Relaxed structures from a DFT study of Bi on Si's site next to S on Si's site in Si (Fd-3m)

They can include metastable forms, forms that only their symmetry keeps from distorting, and reference structures, such as a clean host or a free molecule. Many lattices were held, and may come from another functional. Learned potentials proposed many of the starting structures, and made any amorphous part.

A supercell with the defect (1 Bi, 1 S and 214 Si atoms, charge +1), relaxed in r2SCAN:
216
Lattice="16.3327 0 0 0 0 16.3327 0 -16.3327 0" pbc="T T T"
Si 6.115 -15.652 0.676
Si 0.68 -15.649 0.687
Si 11.561 -15.647 0.694
Si 3.403 -12.934 0.68
Si 8.843 -12.929 0.684
Si 14.285 -12.922 0.694
Si 0.682 -10.199 0.69
Si 6.124 -10.209 0.679
Si 11.567 -10.204 0.684
Si 3.406 -7.491 0.674
Si 8.848 -7.486 0.68
Si 14.289 -7.476 0.675
Si 0.68 -4.764 0.679
Si 6.129 -4.768 0.675
Si 11.57 -4.765 0.682
Si 3.403 -2.042 0.679
Si 8.837 -2.042 0.69
Si 14.287 -2.042 0.687
Si 4.764 -14.291 2.041
Si 15.65 -14.287 2.045
Si 2.041 -11.568 2.036
Si 7.485 -11.568 2.043
Si 4.765 -8.849 2.039
Si 10.207 -8.845 2.043
Si 15.649 -8.849 2.038
Si 2.044 -6.132 2.031
Si 7.488 -6.126 2.039
Si 12.93 -6.124 2.041
Si 4.772 -3.404 2.032
Si 10.206 -3.401 2.037
Si 15.652 -3.405 2.039
Si 2.044 -0.68 2.039
Si 7.489 -0.676 2.039
Si 12.927 -0.678 2.046
Si 10.204 -14.285 2.052
Si 12.925 -11.565 2.052
Si 3.406 -15.655 3.4
Si 8.852 -15.652 3.412
Si 14.294 -15.655 3.406
Si 0.68 -12.922 3.397
Si 6.126 -12.934 3.401
Si 11.568 -12.929 3.413
Si 3.406 -10.215 3.397
Si 8.848 -10.209 3.403
Si 14.289 -10.212 3.412
Si 0.685 -7.504 3.385
Si 6.129 -7.491 3.398
Si 11.571 -7.488 3.402
Si 3.413 -4.774 3.386
Si 8.852 -4.768 3.398
Si 14.293 -4.768 3.4
Si 0.685 -2.046 3.395
Si 6.141 -2.046 3.386
Si 11.561 -2.041 3.398
Si 2.045 -14.276 4.747
Si 15.656 -6.154 4.734
Si 2.053 -3.414 4.739
Si 12.916 -3.406 4.747
Si 4.792 -0.683 4.735
Si 7.486 -14.291 4.764
Si 12.935 -14.296 4.769
Si 4.768 -11.571 4.759
Si 10.207 -11.568 4.769
Si 15.653 -11.58 4.776
Si 2.044 -8.857 4.754
Si 7.489 -8.849 4.762
Si 12.93 -8.847 4.764
Si 4.77 -6.13 4.757
Si 10.21 -6.128 4.76
Si 7.496 -3.404 4.755
Si 10.22 -0.68 4.778
Si 15.659 -0.687 4.759
Si 0.702 -15.653 6.099
Si 6.127 -15.655 6.121
Si 11.592 -15.65 6.149
Si 14.288 -12.951 6.148
Si 3.406 -12.93 6.121
Si 8.847 -12.934 6.124
Si 0.681 -10.209 6.124
Si 6.13 -10.215 6.121
Si 11.572 -10.208 6.125
Si 3.413 -7.504 6.114
Si 8.853 -7.492 6.121
Si 14.293 -7.489 6.121
Si 0.711 -4.822 6.068
Si 6.141 -4.774 6.115
Si 11.569 -4.767 6.122
Si 3.457 -2.071 6.07
Si 14.292 -2.065 6.098
Si 8.848 -2.042 6.124
Si 15.61 -3.532 7.357
Si 2.166 -0.638 7.361
Si 4.78 -14.276 7.482
Si 10.206 -14.289 7.491
Si 15.691 -14.314 7.507
Si 2.048 -11.565 7.479
Si 7.491 -11.568 7.486
Si 12.928 -11.566 7.491
Si 4.773 -8.857 7.483
Si 10.207 -8.851 7.487
Si 15.652 -8.848 7.483
Si 2.054 -6.15 7.473
Si 7.496 -6.132 7.483
Si 12.916 -6.142 7.482
Si 4.788 -3.414 7.474
Si 10.206 -3.408 7.48
Si 7.488 -0.68 7.483
Si 12.956 -0.718 7.508
Si 3.428 -15.653 8.825
Si 8.84 -15.649 8.848
Si 0.677 -12.908 8.85
Si 6.13 -12.922 8.848
Si 11.518 -12.881 8.844
Si 3.404 -10.209 8.847
Si 8.837 -10.199 8.846
Si 14.287 -10.202 8.848
Si 0.685 -7.493 8.843
Si 6.142 -7.504 8.843
Si 11.561 -7.492 8.848
Si 3.46 -4.822 8.816
Si 8.848 -4.765 8.847
Si 14.291 -4.79 8.825
Si 6.132 -2.046 8.843
Si 14.186 -15.545 8.862
Si 11.548 -2.037 8.851
Bi 0.535 -1.906 8.992
Si 2.02 -14.314 10.169
Si 7.482 -14.287 10.21
Si 12.848 -14.21 10.236
Si 4.751 -11.58 10.207
Si 15.645 -11.556 10.215
Si 10.18 -11.54 10.221
Si 2.044 -8.848 10.208
Si 7.49 -8.849 10.211
Si 12.927 -8.843 10.21
Si 4.794 -6.154 10.204
Si 10.221 -6.11 10.208
Si 15.659 -6.129 10.201
Si 2.17 -3.532 10.25
Si 7.488 -3.405 10.208
Si 12.956 -3.379 10.169
Si 4.768 -0.687 10.201
Si 10.194 -0.673 10.215
S 15.048 -0.073 10.811
Si 6.121 -15.655 11.566
Si 11.537 -15.64 11.584
Si 3.379 -12.951 11.572
Si 8.833 -12.922 11.574
Si 14.277 -12.9 11.583
Si 0.68 -10.202 11.573
Si 6.116 -10.212 11.571
Si 11.561 -10.195 11.575
Si 3.406 -7.489 11.567
Si 8.852 -7.476 11.571
Si 14.293 -7.483 11.566
Si 0.702 -4.79 11.569
Si 6.127 -4.768 11.567
Si 11.591 -4.739 11.573
Si 3.43 -2.065 11.568
Si 8.84 -2.042 11.573
Si 0.665 -15.545 11.673
Si 14.188 -2.025 11.672
Si 4.758 -14.296 12.925
Si 10.187 -14.277 12.943
Si 2.036 -11.566 12.932
Si 7.476 -11.565 12.935
Si 12.917 -11.548 12.943
Si 4.763 -8.847 12.93
Si 10.205 -8.836 12.935
Si 15.65 -8.843 12.933
Si 2.045 -6.141 12.944
Si 7.486 -6.124 12.93
Si 12.935 -6.118 12.925
Si 4.78 -3.406 12.944
Si 10.204 -3.397 12.933
Si 15.691 -3.379 12.904
Si 2.019 -0.718 12.903
Si 7.481 -0.678 12.933
Si 15.625 -14.211 13.012
Si 12.847 -0.657 13.013
Si 3.378 -15.65 14.268
Si 8.833 -15.647 14.299
Si 14.276 -15.64 14.323
Si 0.683 -12.881 14.342
Si 6.114 -12.929 14.292
Si 11.562 -12.924 14.298
Si 3.403 -10.208 14.288
Si 8.843 -10.204 14.293
Si 14.285 -10.195 14.299
Si 0.679 -7.492 14.299
Si 6.126 -7.488 14.289
Si 11.567 -7.475 14.293
Si 3.405 -4.767 14.291
Si 8.845 -4.765 14.289
Si 14.287 -4.739 14.269
Si 0.677 -2.037 14.312
Si 6.129 -2.041 14.299
Si 11.518 -2.046 14.342
Si 4.767 -6.128 15.65
Si 15.652 -6.11 15.639
Si 4.749 -0.68 15.64
Si 2.036 -14.289 15.654
Si 7.475 -14.285 15.656
Si 12.917 -14.277 15.673
Si 4.759 -11.568 15.653
Si 10.203 -11.563 15.657
Si 15.639 -11.54 15.68
Si 2.04 -8.851 15.653
Si 7.484 -8.845 15.653
Si 12.925 -8.836 15.655
Si 10.207 -6.12 15.653
Si 2.047 -3.408 15.654
Si 7.49 -3.401 15.653
Si 12.927 -3.397 15.656
Si 10.18 -0.667 15.68
Si 15.644 -0.673 15.666
